Relaxed point defects in Mo3N2 (R-3m)

Each is one defect in a periodic cell, named by the atoms that it adds and removes. Nearby atoms may have rearranged, and its site needn't be the most stable one. Unless it was free, the lattice is the bulk crystal's, which may come from another functional.

One interstitial H atom (HMo9N6), relaxed in r2SCAN with the lattice free:
16
Lattice="-4.2957 -2.4767 0.0004 0 -4.9533 0.0007 0 -6.6057 7.9506" pbc="T T T"
Mo -2.87 -4.948 0
Mo -0.01 -4.948 0
Mo -1.44 -2.471 0
N -2.875 -6.602 1.448
N -0.004 -1.649 1.447
N -1.44 -4.12 1.452
Mo -4.292 -7.421 2.813
Mo -1.44 -7.441 2.813
Mo -2.883 -4.944 2.812
H -1.44 -5.774 3.975
Mo -4.292 -9.081 5.138
Mo -1.44 -9.061 5.138
Mo -2.883 -6.604 5.138
N -2.875 -9.899 6.503
N -0.004 -9.899 6.503
N -1.44 -7.428 6.498
